Relaxed structures from a DFT study of Sn substituting for Cu at the (211) twin boundary in θ-CuAl2

They can include metastable forms and reference structures, such as a clean host or a free molecule. Learned potentials proposed many of the starting structures, and made any amorphous part.

A periodic cell (Al96Cu47Sn), relaxed in r2SCAN with the first 24 atoms held:
144
Lattice="6.8402 -4.8015 0 1.689 9.603 0 0 0 28.1067" pbc="T T T"
Cu 1.464 2.077 0.713
Cu 2.308 6.878 0.713
Al 4.456 -0.753 1.02
Al 5.3 4.048 1.02
Al 5.98 -3.622 1.318
Al 6.825 1.18 1.318
Al 1.536 -0.371 1.495
Al 2.381 4.43 1.495
Al 3.8 1.877 1.702
Al 4.644 6.678 1.702
Cu 6.787 -1.255 1.821
Cu 7.631 3.546 1.821
Cu 1.587 2.341 26.371
Cu 2.431 7.142 26.371
Al 5.429 0.671 26.752
Al 6.273 5.473 26.752
Al 0.71 0.084 27.033
Al 1.554 4.885 27.033
Al 2.979 -1.721 27.088
Al 3.823 3.08 27.088
Al 6.177 -1.979 27.387
Al 7.022 2.823 27.387
Cu 3.087 0.707 27.653
Cu 3.932 5.509 27.653
Cu 5.324 0.294 3.05
Cu 6.168 5.096 3.049
Al 1.451 2.052 3.255
Al 2.295 6.854 3.257
Al 5.306 -2.191 3.697
Al 3.006 -0.573 3.665
Al 6.15 2.611 3.696
Al 3.852 4.228 3.663
Al 7.633 -0.087 3.989
Al 8.476 4.714 3.994
Cu 3.801 1.757 4.224
Cu 4.645 6.56 4.226
Cu 2.29 3.217 5.378
Cu 3.135 8.019 5.383
Al 5.292 0.225 5.593
Al 6.138 5.03 5.593
Al 6.797 -2.431 5.911
Al 7.641 2.373 5.909
Al 2.299 0.752 6.031
Al 3.144 5.552 6.029
Al 3.801 -1.892 6.325
Al 4.647 2.912 6.317
Cu 7.639 -0.102 6.529
Cu 8.48 4.697 6.536
Cu 5.292 -3.431 7.705
Cu 6.138 1.374 7.692
Al 2.286 3.16 7.924
Al 3.129 7.958 7.929
Al 3.794 0.518 8.244
Al 4.635 5.318 8.244
Al 6.123 -1.1 8.31
Al 6.966 3.696 8.317
Al 0.803 1.034 8.647
Al 1.644 5.827 8.651
Cu 3.786 -1.949 8.869
Cu 4.63 2.853 8.856
Cu 2.29 -0.5 10.058
Cu 3.137 4.302 10.06
Al 5.272 -3.462 10.225
Al 6.127 1.33 10.213
Al 0.792 3.442 10.502
Al 1.658 8.233 10.49
Al 3.123 1.833 10.637
Al 4.021 6.621 10.677
Al 4.629 -0.742 10.979
Al 5.452 4.029 10.979
Cu 0.787 0.972 11.188
Cu 1.631 5.738 11.208
Cu 6.969 2.505 12.237
Cu 6.091 -2.274 12.259
Al 2.315 -0.508 12.626
Al 3.052 4.132 12.656
Al 4.642 1.711 12.84
Al 7.684 4.873 12.767
Al 6.976 -0.061 12.934
Al 5.526 6.592 13.001
Al 2.603 6.851 13.123
Al 1.484 2.007 13.316
Cu 5.367 4.131 13.549
Cu 4.63 -0.672 13.578
Cu 6.272 -2.09 14.724
Sn 7.065 2.64 14.759
Al 3.265 0.776 15.039
Al 4.072 5.591 15.086
Al 2.835 8.397 15.267
Al 1.723 3.642 15.398
Al 7.071 5.319 15.528
Al 6.116 0.181 15.636
Al 3.943 -1.849 15.764
Al 4.561 2.931 15.818
Cu 0.946 1.242 15.88
Cu 1.796 6.067 16.076
Cu 2.412 -0.268 17.139
Cu 3.243 4.537 17.183
Al 6.279 -2.075 17.35
Al 7.154 2.791 17.599
Al 5.592 5.368 17.726
Al 4.705 0.597 17.79
Al 2.383 2.207 17.799
Al 3.255 7.033 17.849
Al 0.107 0.125 18.086
Al 0.893 4.863 18.137
Cu 3.916 -1.755 18.308
Cu 4.752 3.054 18.336
Cu 5.418 -3.206 19.491
Cu 6.231 1.578 19.553
Al 2.415 -0.219 19.699
Al 3.257 4.589 19.724
Al 0.916 2.445 20.026
Al 5.398 -0.752 20.146
Al 1.753 7.239 20.072
Al 6.245 4.074 20.154
Al 4.755 6.71 20.438
Al 3.89 1.9 20.453
Cu 0.072 0.124 20.652
Cu 0.91 4.912 20.672
Cu 2.409 3.443 21.827
Cu 3.258 8.253 21.82
Al 5.417 -3.134 22.044
Al 6.259 1.666 22.071
Al 3.912 -0.498 22.375
Al 1.582 1.12 22.434
Al 4.752 4.305 22.378
Al 2.428 5.92 22.445
Al 6.901 -1.009 22.787
Al 7.75 3.802 22.777
Cu 3.914 1.973 22.992
Cu 4.762 6.776 22.98
Cu 5.4 0.53 24.187
Cu 6.247 5.335 24.181
Al 2.419 3.502 24.346
Al 3.263 8.302 24.341
Al 6.894 -3.392 24.618
Al 7.737 1.41 24.619
Al 4.53 -1.796 24.827
Al 5.376 3.009 24.831
Al 3.068 0.8 25.101
Al 3.918 5.606 25.1
Cu 6.909 -0.91 25.324
Cu 7.753 3.893 25.32

A periodic cell (Al96Cu47Sn), relaxed in r2SCAN with the first 24 atoms held:
144
Lattice="6.8402 -4.8015 0 1.689 9.603 0 0 0 28.1067" pbc="T T T"
Cu 1.464 2.077 0.713
Cu 2.308 6.878 0.713
Al 4.456 -0.753 1.02
Al 5.3 4.048 1.02
Al 5.98 -3.622 1.318
Al 6.825 1.18 1.318
Al 1.536 -0.371 1.495
Al 2.381 4.43 1.495
Al 3.8 1.877 1.702
Al 4.644 6.678 1.702
Cu 6.787 -1.255 1.821
Cu 7.631 3.546 1.821
Cu 1.587 2.341 26.371
Cu 2.431 7.142 26.371
Al 5.429 0.671 26.752
Al 6.273 5.473 26.752
Al 0.71 0.084 27.033
Al 1.554 4.885 27.033
Al 2.979 -1.721 27.088
Al 3.823 3.08 27.088
Al 6.177 -1.979 27.387
Al 7.022 2.823 27.387
Cu 3.087 0.707 27.653
Cu 3.932 5.509 27.653
Cu 5.317 0.279 3.045
Cu 6.162 5.083 3.049
Al 1.437 2.026 3.247
Al 2.285 6.829 3.251
Al 5.293 -2.206 3.696
Al 2.992 -0.608 3.667
Al 6.136 2.594 3.692
Al 3.841 4.198 3.664
Al 7.622 -0.114 3.988
Al 8.466 4.688 3.998
Cu 3.782 1.721 4.219
Cu 4.632 6.529 4.225
Cu 2.264 3.17 5.367
Cu 3.11 7.974 5.381
Al 5.269 0.166 5.573
Al 6.114 4.987 5.589
Al 6.77 -2.492 5.915
Al 7.621 2.31 5.903
Al 2.262 0.705 6.02
Al 3.115 5.507 6.017
Al 3.772 -1.945 6.335
Al 4.625 2.857 6.293
Cu 7.608 -0.167 6.522
Cu 8.447 4.638 6.537
Cu 5.257 -3.496 7.714
Cu 6.106 1.29 7.678
Al 2.224 3.068 7.901
Al 3.093 7.886 7.929
Al 3.744 0.413 8.216
Al 4.596 5.255 8.228
Al 6.084 -1.176 8.309
Al 6.94 3.616 8.292
Al 1.608 5.762 8.644
Al 0.747 0.944 8.674
Cu 4.571 2.747 8.79
Cu 3.743 -2.024 8.885
Cu 3.086 4.225 10.001
Cu 2.229 -0.61 10.087
Al 6.104 1.225 10.204
Al 5.242 -3.527 10.267
Al 3.009 1.75 10.527
Al 0.694 3.346 10.518
Al 1.581 8.14 10.532
Al 5.506 3.909 10.746
Al 3.984 6.512 10.748
Al 4.603 -0.882 10.999
Cu 0.721 0.86 11.234
Cu 1.596 5.681 11.216
Cu 6.904 2.404 12.336
Cu 6.04 -2.437 12.377
Al 2.786 3.88 12.443
Al 4.566 1.456 12.6
Al 2.25 -0.641 12.665
Al 6.934 -0.137 12.93
Al 7.962 4.621 13.05
Al 5.433 6.702 13.078
Al 1.405 1.87 13.43
Al 2.35 6.684 13.368
Cu 4.613 -0.691 13.632
Sn 5.221 4.034 13.558
Cu 6.336 -1.937 14.823
Cu 7.171 2.916 14.849
Al 3.351 0.884 15.071
Al 1.869 3.736 15.32
Al 4.141 5.857 15.323
Al 2.706 8.528 15.342
Al 6.27 0.498 15.562
Al 7.244 5.337 15.7
Al 4.039 -1.713 15.835
Cu 1.802 6.171 15.942
Cu 1.056 1.403 15.959
Al 4.793 2.932 15.999
Cu 2.474 -0.176 17.154
Cu 3.272 4.617 17.198
Al 6.348 -1.93 17.387
Al 7.182 2.883 17.407
Al 4.788 0.659 17.79
Al 2.461 2.308 17.833
Al 5.605 5.467 17.784
Al 3.292 7.124 17.823
Al 0.173 0.201 18.116
Al 0.965 5.004 18.113
Cu 3.967 -1.66 18.348
Cu 4.799 3.152 18.408
Cu 5.466 -3.123 19.504
Cu 6.31 1.679 19.525
Al 2.465 -0.143 19.718
Al 3.289 4.671 19.743
Al 0.955 2.52 20.041
Al 1.801 7.314 20.038
Al 5.452 -0.659 20.164
Al 6.3 4.149 20.179
Al 4.797 6.785 20.448
Al 3.942 1.975 20.464
Cu 0.115 0.188 20.652
Cu 0.951 4.989 20.669
Cu 2.44 3.509 21.839
Cu 3.291 8.31 21.825
Al 5.45 -3.083 22.057
Al 6.293 1.72 22.07
Al 3.94 -0.452 22.382
Al 1.609 1.178 22.441
Al 4.781 4.352 22.388
Al 2.458 5.984 22.443
Al 6.929 -0.954 22.781
Al 7.782 3.854 22.777
Cu 3.941 2.019 22.991
Cu 4.79 6.822 22.988
Cu 5.418 0.564 24.19
Cu 6.265 5.367 24.187
Al 2.433 3.528 24.358
Al 3.278 8.329 24.352
Al 6.908 -3.375 24.616
Al 7.748 1.427 24.617
Al 4.544 -1.764 24.838
Al 5.387 3.038 24.839
Al 3.086 0.829 25.096
Al 3.932 5.631 25.095
Cu 6.917 -0.896 25.322
Cu 7.762 3.906 25.321

A periodic cell (Al96Cu47Sn), relaxed in r2SCAN with the first 24 atoms held:
144
Lattice="6.8402 -4.8015 0 1.689 9.603 0 0 0 28.1067" pbc="T T T"
Cu 1.464 2.077 0.713
Cu 2.308 6.878 0.713
Al 4.456 -0.753 1.02
Al 5.3 4.048 1.02
Al 5.98 -3.622 1.318
Al 6.825 1.18 1.318
Al 1.536 -0.371 1.495
Al 2.381 4.43 1.495
Al 3.8 1.877 1.702
Al 4.644 6.678 1.702
Cu 6.787 -1.255 1.821
Cu 7.631 3.546 1.821
Cu 1.587 2.341 26.371
Cu 2.431 7.142 26.371
Al 5.429 0.671 26.752
Al 6.273 5.473 26.752
Al 0.71 0.084 27.033
Al 1.554 4.885 27.033
Al 2.979 -1.721 27.088
Al 3.823 3.08 27.088
Al 6.177 -1.979 27.387
Al 7.022 2.823 27.387
Cu 3.087 0.707 27.653
Cu 3.932 5.509 27.653
Cu 5.323 0.284 3.05
Cu 6.167 5.085 3.05
Al 1.447 2.035 3.253
Al 2.291 6.836 3.254
Al 5.302 -2.202 3.698
Al 3.002 -0.595 3.665
Al 6.147 2.6 3.698
Al 3.846 4.207 3.666
Al 7.631 -0.106 3.996
Al 8.476 4.696 3.995
Cu 3.796 1.735 4.225
Cu 4.641 6.536 4.225
Cu 2.283 3.185 5.382
Cu 3.128 7.988 5.38
Al 5.285 0.191 5.589
Al 6.132 4.993 5.59
Al 6.787 -2.472 5.911
Al 7.634 2.329 5.912
Al 2.291 0.718 6.029
Al 3.135 5.52 6.029
Al 3.798 -1.931 6.325
Al 4.642 2.875 6.322
Cu 7.625 -0.15 6.536
Cu 8.473 4.655 6.534
Cu 5.288 -3.482 7.703
Cu 6.127 1.321 7.701
Al 2.269 3.095 7.925
Al 3.119 7.901 7.921
Al 3.784 0.45 8.24
Al 4.626 5.264 8.241
Al 6.114 -1.159 8.323
Al 6.957 3.65 8.316
Al 1.633 5.776 8.644
Al 0.789 0.963 8.661
Cu 3.776 -2.017 8.863
Cu 4.618 2.796 8.856
Cu 2.278 -0.577 10.05
Cu 3.125 4.239 10.046
Al 5.291 -3.523 10.238
Al 6.096 1.265 10.223
Al 0.785 3.347 10.51
Al 1.62 8.158 10.506
Al 3.138 1.753 10.641
Al 3.969 6.559 10.671
Al 4.625 -0.861 10.971
Al 5.478 3.978 10.965
Cu 0.783 0.858 11.219
Cu 1.593 5.673 11.169
Cu 6.14 -2.399 12.333
Cu 6.92 2.421 12.28
Al 2.236 -0.744 12.613
Al 3.159 4.199 12.586
Al 6.891 -0.08 12.866
Al 4.663 1.695 12.88
Al 7.825 4.654 12.914
Al 5.552 6.459 12.871
Al 1.693 2.027 13.146
Al 2.283 6.698 13.255
Cu 4.543 -0.768 13.484
Cu 5.433 4.054 13.54
Cu 6.266 -1.777 14.746
Cu 7.167 2.788 14.737
Al 3.42 0.724 15.023
Al 4.075 5.606 15.007
Al 1.865 3.85 15.12
Al 2.891 8.226 15.218
Al 6.756 5.124 15.424
Al 6.279 0.51 15.583
Al 4.747 2.949 15.729
Al 3.955 -1.879 15.772
Sn 0.802 1.278 15.806
Cu 1.797 6.162 15.961
Cu 2.409 -0.217 17.131
Cu 3.246 4.558 17.091
Al 7.094 2.828 17.315
Al 6.2 -1.8 17.476
Al 4.709 0.66 17.742
Al 5.57 5.45 17.76
Al 3.247 7.068 17.817
Al 2.446 2.316 17.889
Al 0.974 4.998 18.101
Al 0.024 0.041 18.244
Cu 3.887 -1.696 18.33
Cu 4.776 3.12 18.298
Cu 5.415 -3.146 19.51
Cu 6.268 1.66 19.487
Al 2.413 -0.152 19.71
Al 3.274 4.636 19.691
Al 0.9 2.492 20.042
Al 1.761 7.296 20.043
Al 5.397 -0.67 20.147
Al 6.249 4.119 20.144
Al 3.924 1.957 20.436
Al 4.748 6.758 20.44
Cu 0.922 4.972 20.644
Cu 0.066 0.173 20.704
Cu 2.421 3.492 21.811
Cu 3.265 8.29 21.83
Al 6.264 1.704 22.042
Al 5.418 -3.088 22.064
Al 3.918 -0.468 22.38
Al 1.595 1.165 22.443
Al 4.763 4.336 22.378
Al 2.433 5.961 22.433
Al 6.913 -0.963 22.772
Al 7.75 3.826 22.789
Cu 3.924 2.004 22.976
Cu 4.765 6.801 22.984
Cu 5.407 0.556 24.181
Cu 6.25 5.356 24.189
Al 2.42 3.517 24.343
Al 3.268 8.318 24.351
Al 6.897 -3.38 24.619
Al 7.741 1.421 24.615
Al 4.535 -1.774 24.826
Al 5.378 3.026 24.827
Al 3.078 0.821 25.094
Al 3.92 5.619 25.097
Cu 6.911 -0.899 25.32
Cu 7.755 3.901 25.322

A periodic cell (Al96Cu47Sn), relaxed in r2SCAN with the first 24 atoms held:
144
Lattice="6.8402 -4.8015 0 1.689 9.603 0 0 0 28.1067" pbc="T T T"
Cu 1.464 2.077 0.713
Cu 2.308 6.878 0.713
Al 4.456 -0.753 1.02
Al 5.3 4.048 1.02
Al 5.98 -3.622 1.318
Al 6.825 1.18 1.318
Al 1.536 -0.371 1.495
Al 2.381 4.43 1.495
Al 3.8 1.877 1.702
Al 4.644 6.678 1.702
Cu 6.787 -1.255 1.821
Cu 7.631 3.546 1.821
Cu 1.587 2.341 26.371
Cu 2.431 7.142 26.371
Al 5.429 0.671 26.752
Al 6.273 5.473 26.752
Al 0.71 0.084 27.033
Al 1.554 4.885 27.033
Al 2.979 -1.721 27.088
Al 3.823 3.08 27.088
Al 6.177 -1.979 27.387
Al 7.022 2.823 27.387
Cu 3.087 0.707 27.653
Cu 3.932 5.509 27.653
Cu 5.327 0.295 3.048
Cu 6.172 5.096 3.05
Al 1.453 2.051 3.256
Al 2.3 6.856 3.259
Al 5.31 -2.191 3.7
Al 3.009 -0.574 3.666
Al 6.153 2.613 3.697
Al 3.855 4.229 3.666
Al 7.641 -0.092 3.986
Al 8.481 4.713 3.995
Cu 3.804 1.757 4.221
Cu 4.651 6.56 4.228
Cu 2.297 3.213 5.382
Cu 3.144 8.022 5.387
Al 5.3 0.219 5.578
Al 6.148 5.032 5.597
Al 6.806 -2.433 5.91
Al 7.658 2.377 5.902
Al 2.307 0.752 6.033
Al 3.154 5.551 6.028
Al 3.811 -1.892 6.331
Al 4.65 2.918 6.315
Cu 7.651 -0.105 6.528
Cu 8.491 4.7 6.547
Cu 6.145 1.378 7.649
Cu 5.304 -3.428 7.712
Al 2.289 3.16 7.931
Al 3.161 7.967 7.928
Al 3.796 0.515 8.244
Al 4.629 5.336 8.247
Al 6.139 -1.116 8.304
Al 6.958 3.7 8.314
Al 0.821 1.03 8.677
Al 1.657 5.85 8.658
Cu 3.8 -1.944 8.882
Cu 4.644 2.852 8.868
Cu 2.328 -0.487 10.098
Al 6.081 1.167 10.076
Cu 3.11 4.295 10.052
Al 5.336 -3.418 10.248
Al 1.716 8.3 10.417
Al 0.785 3.429 10.537
Al 3.165 1.831 10.678
Al 4.015 6.658 10.727
Al 5.409 4.227 10.889
Al 4.624 -0.782 11.059
Cu 0.8 0.935 11.279
Cu 1.66 5.738 11.262
Cu 6.122 -2.295 12.318
Sn 6.866 2.474 12.38
Al 3.144 4.16 12.624
Al 2.309 -0.593 12.705
Al 4.355 1.726 13.112
Al 5.572 6.561 13.054
Al 7.23 -0.287 13.178
Al 7.963 4.948 13.239
Al 1.56 2.015 13.387
Al 2.629 6.765 13.354
Cu 4.666 -0.66 13.637
Cu 5.396 4.158 13.668
Cu 6.176 -2.177 14.792
Cu 7.089 2.834 14.915
Al 3.224 0.74 15.198
Al 4.126 5.582 15.203
Al 2.58 8.399 15.425
Al 6.127 0.399 15.558
Al 1.607 3.583 15.56
Al 6.965 5.184 15.713
Al 3.898 -1.848 15.811
Al 4.721 2.934 15.816
Cu 0.881 1.226 15.941
Cu 1.739 6.038 15.864
Cu 2.344 -0.305 17.187
Cu 3.189 4.503 17.167
Al 6.223 -2.053 17.372
Al 7.084 2.742 17.401
Al 4.694 0.567 17.767
Al 2.373 2.173 17.844
Al 5.478 5.382 17.845
Al 3.197 6.985 17.81
Al 0.047 0.083 18.136
Al 0.884 4.89 18.105
Cu 3.883 -1.749 18.347
Cu 4.718 3.038 18.347
Cu 5.389 -3.21 19.513
Cu 6.234 1.582 19.503
Al 2.389 -0.216 19.725
Al 3.224 4.58 19.711
Al 0.883 2.439 20.041
Al 1.731 7.241 20.03
Al 5.381 -0.744 20.156
Al 6.227 4.048 20.161
Al 4.722 6.697 20.45
Al 3.882 1.897 20.453
Cu 0.042 0.112 20.667
Cu 0.889 4.912 20.658
Cu 2.393 3.444 21.823
Cu 3.235 8.241 21.821
Al 6.245 1.661 22.049
Al 5.4 -3.136 22.054
Al 3.893 -0.497 22.385
Al 1.569 1.116 22.435
Al 4.738 4.303 22.386
Al 2.41 5.917 22.437
Al 6.888 -1.006 22.783
Al 7.729 3.793 22.783
Cu 3.904 1.973 22.988
Cu 4.748 6.773 22.984
Cu 5.395 0.532 24.186
Cu 6.238 5.334 24.186
Al 2.412 3.504 24.342
Al 3.256 8.305 24.34
Al 6.888 -3.392 24.62
Al 7.73 1.409 24.622
Al 4.525 -1.795 24.828
Al 5.369 3.006 24.829
Al 3.066 0.8 25.101
Al 3.911 5.604 25.101
Cu 6.904 -0.911 25.321
Cu 7.749 3.892 25.321

A periodic cell (Al96Cu47Sn), relaxed in r2SCAN with the first 24 atoms held:
144
Lattice="6.8402 -4.8015 0 1.689 9.603 0 0 0 28.1067" pbc="T T T"
Cu 1.464 2.077 0.713
Cu 2.308 6.878 0.713
Al 4.456 -0.753 1.02
Al 5.3 4.048 1.02
Al 5.98 -3.622 1.318
Al 6.825 1.18 1.318
Al 1.536 -0.371 1.495
Al 2.381 4.43 1.495
Al 3.8 1.877 1.702
Al 4.644 6.678 1.702
Cu 6.787 -1.255 1.821
Cu 7.631 3.546 1.821
Cu 1.587 2.341 26.371
Cu 2.431 7.142 26.371
Al 5.429 0.671 26.752
Al 6.273 5.473 26.752
Al 0.71 0.084 27.033
Al 1.554 4.885 27.033
Al 2.979 -1.721 27.088
Al 3.823 3.08 27.088
Al 6.177 -1.979 27.387
Al 7.022 2.823 27.387
Cu 3.087 0.707 27.653
Cu 3.932 5.509 27.653
Cu 6.168 5.096 3.045
Cu 5.328 0.294 3.051
Al 1.455 2.055 3.258
Al 2.297 6.85 3.253
Al 5.308 -2.191 3.696
Al 3.012 -0.575 3.659
Al 6.151 2.611 3.696
Al 3.854 4.23 3.666
Al 7.638 -0.091 3.995
Al 8.48 4.71 3.976
Cu 3.806 1.761 4.225
Cu 4.65 6.559 4.222
Cu 2.301 3.221 5.39
Cu 3.137 8.011 5.374
Al 5.308 0.237 5.596
Al 6.136 5.034 5.587
Al 6.804 -2.42 5.895
Al 7.645 2.367 5.904
Al 2.317 0.742 6.002
Al 3.166 5.552 6.04
Al 3.807 -1.88 6.313
Al 4.657 2.921 6.325
Cu 7.655 -0.093 6.543
Cu 8.468 4.686 6.499
Cu 5.299 -3.419 7.703
Cu 6.156 1.389 7.707
Al 3.128 7.966 7.931
Al 2.33 3.206 7.959
Al 3.791 0.56 8.25
Al 6.101 -1.088 8.281
Al 6.98 3.729 8.319
Al 4.633 5.348 8.286
Al 0.852 1.071 8.444
Al 1.678 5.829 8.671
Cu 3.781 -1.914 8.842
Cu 4.671 2.892 8.869
Cu 2.342 -0.533 10.086
Cu 3.164 4.303 10.135
Al 5.121 -3.398 10.229
Al 6.186 1.385 10.254
Al 0.722 3.69 10.475
Al 1.614 8.082 10.479
Al 3.458 1.875 10.767
Al 4.047 6.639 10.807
Al 4.657 -0.704 11.037
Al 5.52 4.054 11.064
Sn 0.842 1.004 11.243
Cu 1.69 5.766 11.317
Cu 6.13 -2.19 12.332
Cu 6.973 2.516 12.354
Al 3.146 4.169 12.721
Al 2.372 -0.805 12.887
Al 7.069 -0.022 13.092
Al 5.67 6.512 13.084
Al 4.751 1.763 13.153
Al 7.883 4.655 13.252
Al 2.339 6.793 13.424
Al 1.618 2.087 13.571
Cu 4.669 -0.66 13.666
Cu 5.456 4.128 13.658
Cu 6.204 -2.14 14.804
Cu 7.03 2.7 14.836
Al 4.076 5.583 15.127
Al 3.28 0.746 15.184
Al 2.524 8.404 15.5
Al 6.112 0.381 15.617
Al 1.578 3.658 15.612
Al 6.96 5.168 15.68
Al 3.882 -1.875 15.803
Al 4.716 2.961 15.825
Cu 0.905 1.239 15.936
Cu 1.735 6.07 15.942
Cu 2.357 -0.29 17.187
Cu 3.208 4.528 17.179
Al 6.222 -2.059 17.375
Al 7.066 2.755 17.388
Al 4.678 0.583 17.8
Al 5.502 5.388 17.824
Al 3.214 6.997 17.843
Al 2.379 2.189 17.852
Al 0.047 0.084 18.131
Al 0.887 4.895 18.133
Cu 3.888 -1.746 18.349
Cu 4.722 3.054 18.358
Cu 5.399 -3.206 19.513
Cu 6.238 1.594 19.512
Al 2.393 -0.215 19.726
Al 3.235 4.594 19.725
Al 0.89 2.445 20.047
Al 1.733 7.249 20.046
Al 5.385 -0.74 20.161
Al 6.233 4.061 20.163
Al 3.884 1.905 20.458
Al 4.733 6.708 20.457
Cu 0.05 0.119 20.67
Cu 0.893 4.92 20.667
Cu 2.396 3.45 21.83
Cu 3.241 8.25 21.829
Al 5.405 -3.133 22.057
Al 6.248 1.671 22.055
Al 3.897 -0.492 22.388
Al 1.572 1.123 22.441
Al 4.741 4.31 22.387
Al 2.417 5.924 22.442
Al 6.89 -1.003 22.785
Al 7.736 3.799 22.786
Cu 3.908 1.978 22.99
Cu 4.753 6.779 22.99
Cu 5.397 0.535 24.188
Cu 6.241 5.337 24.189
Al 2.414 3.506 24.346
Al 3.259 8.308 24.346
Al 6.888 -3.391 24.622
Al 7.733 1.411 24.623
Al 4.527 -1.792 24.831
Al 5.372 3.01 24.832
Al 3.067 0.803 25.101
Al 3.912 5.606 25.102
Cu 6.905 -0.908 25.322
Cu 7.75 3.893 25.322

A periodic cell (Al96Cu47Sn), relaxed in r2SCAN with the first 24 atoms held:
144
Lattice="6.8402 -4.8015 0 1.689 9.603 0 0 0 28.1067" pbc="T T T"
Cu 1.464 2.077 0.713
Cu 2.308 6.878 0.713
Al 4.456 -0.753 1.02
Al 5.3 4.048 1.02
Al 5.98 -3.622 1.318
Al 6.825 1.18 1.318
Al 1.536 -0.371 1.495
Al 2.381 4.43 1.495
Al 3.8 1.877 1.702
Al 4.644 6.678 1.702
Cu 6.787 -1.255 1.821
Cu 7.631 3.546 1.821
Cu 1.587 2.341 26.371
Cu 2.431 7.142 26.371
Al 5.429 0.671 26.752
Al 6.273 5.473 26.752
Al 0.71 0.084 27.033
Al 1.554 4.885 27.033
Al 2.979 -1.721 27.088
Al 3.823 3.08 27.088
Al 6.177 -1.979 27.387
Al 7.022 2.823 27.387
Cu 3.087 0.707 27.653
Cu 3.932 5.509 27.653
Cu 5.323 0.29 3.049
Cu 6.168 5.092 3.047
Al 1.449 2.044 3.254
Al 2.293 6.846 3.253
Al 5.303 -2.194 3.693
Al 3.004 -0.582 3.663
Al 6.146 2.607 3.692
Al 3.849 4.219 3.663
Al 7.632 -0.096 3.989
Al 8.476 4.705 3.99
Cu 3.798 1.748 4.222
Cu 4.643 6.549 4.221
Cu 2.288 3.204 5.376
Cu 3.132 8.005 5.377
Al 5.29 0.211 5.587
Al 6.133 5.011 5.587
Al 6.796 -2.449 5.902
Al 7.638 2.353 5.901
Al 2.296 0.737 6.026
Al 3.141 5.538 6.028
Al 3.801 -1.907 6.315
Al 4.643 2.896 6.317
Cu 7.633 -0.122 6.527
Cu 8.477 4.675 6.529
Cu 5.292 -3.453 7.688
Cu 6.135 1.351 7.69
Al 2.279 3.13 7.917
Al 3.128 7.926 7.916
Al 3.792 0.487 8.238
Al 4.635 5.29 8.244
Al 6.118 -1.127 8.303
Al 6.958 3.674 8.307
Al 0.802 0.995 8.637
Al 1.64 5.8 8.644
Cu 3.784 -1.98 8.847
Cu 4.62 2.822 8.851
Cu 2.297 -0.543 10.044
Cu 3.131 4.266 10.054
Al 5.283 -3.501 10.208
Al 6.116 1.305 10.21
Al 0.798 3.389 10.478
Al 1.642 8.188 10.484
Al 3.146 1.787 10.668
Al 3.993 6.594 10.672
Al 4.631 -0.808 10.966
Al 5.465 4.004 10.955
Cu 0.788 0.893 11.17
Cu 1.625 5.717 11.183
Cu 6.139 -2.344 12.242
Cu 6.933 2.464 12.255
Al 2.271 -0.704 12.62
Al 3.076 4.122 12.613
Al 6.926 -0.07 12.841
Al 4.688 1.706 12.902
Al 7.822 4.717 12.883
Al 5.613 6.522 12.858
Al 1.526 1.912 13.242
Al 2.313 6.804 13.254
Cu 4.599 -0.709 13.53
Cu 5.435 4.089 13.497
Cu 6.22 -2.065 14.697
Cu 7.134 2.842 14.694
Al 4.101 5.617 14.824
Al 3.273 0.784 14.999
Al 1.667 3.704 15.081
Al 2.616 8.5 15.274
Al 6.188 0.398 15.465
Al 7.032 5.232 15.455
Al 4.852 2.868 15.637
Al 3.891 -1.876 15.7
Cu 0.971 1.352 15.825
Cu 1.738 6.156 15.799
Cu 2.423 -0.232 17.043
Sn 3.192 4.622 17.179
Al 6.247 -2.033 17.254
Al 7.129 2.829 17.303
Al 4.726 0.638 17.691
Al 5.791 5.458 17.735
Al 3.177 7.286 17.836
Al 2.336 2.082 17.851
Al 7.492 0.119 18.141
Al 0.098 0.17 18.055
Cu 3.917 -1.705 18.266
Cu 4.795 3.089 18.302
Cu 5.452 -3.13 19.5
Cu 6.248 1.67 19.526
Al 2.421 -0.183 19.682
Al 0.915 2.504 20.042
Al 3.34 4.657 19.962
Al 5.389 -0.678 20.124
Al 1.744 7.281 20.05
Al 6.245 4.129 20.161
Al 3.892 1.936 20.433
Al 4.795 6.802 20.42
Cu 0.077 0.157 20.64
Cu 0.917 4.961 20.663
Cu 3.265 8.287 21.816
Cu 2.392 3.455 21.864
Al 5.426 -3.104 22.05
Al 6.258 1.698 22.062
Al 3.922 -0.477 22.374
Al 1.58 1.139 22.44
Al 4.767 4.313 22.416
Al 2.427 5.959 22.458
Al 6.897 -0.978 22.786
Al 7.758 3.825 22.775
Cu 3.917 1.982 22.992
Cu 4.77 6.8 22.978
Cu 5.404 0.544 24.191
Cu 6.251 5.35 24.185
Al 3.264 8.312 24.342
Al 2.422 3.511 24.362
Al 6.893 -3.386 24.621
Al 7.734 1.417 24.626
Al 4.533 -1.782 24.829
Al 5.38 3.016 24.836
Al 3.074 0.807 25.104
Al 3.921 5.62 25.097
Cu 6.908 -0.905 25.325
Cu 7.754 3.897 25.319
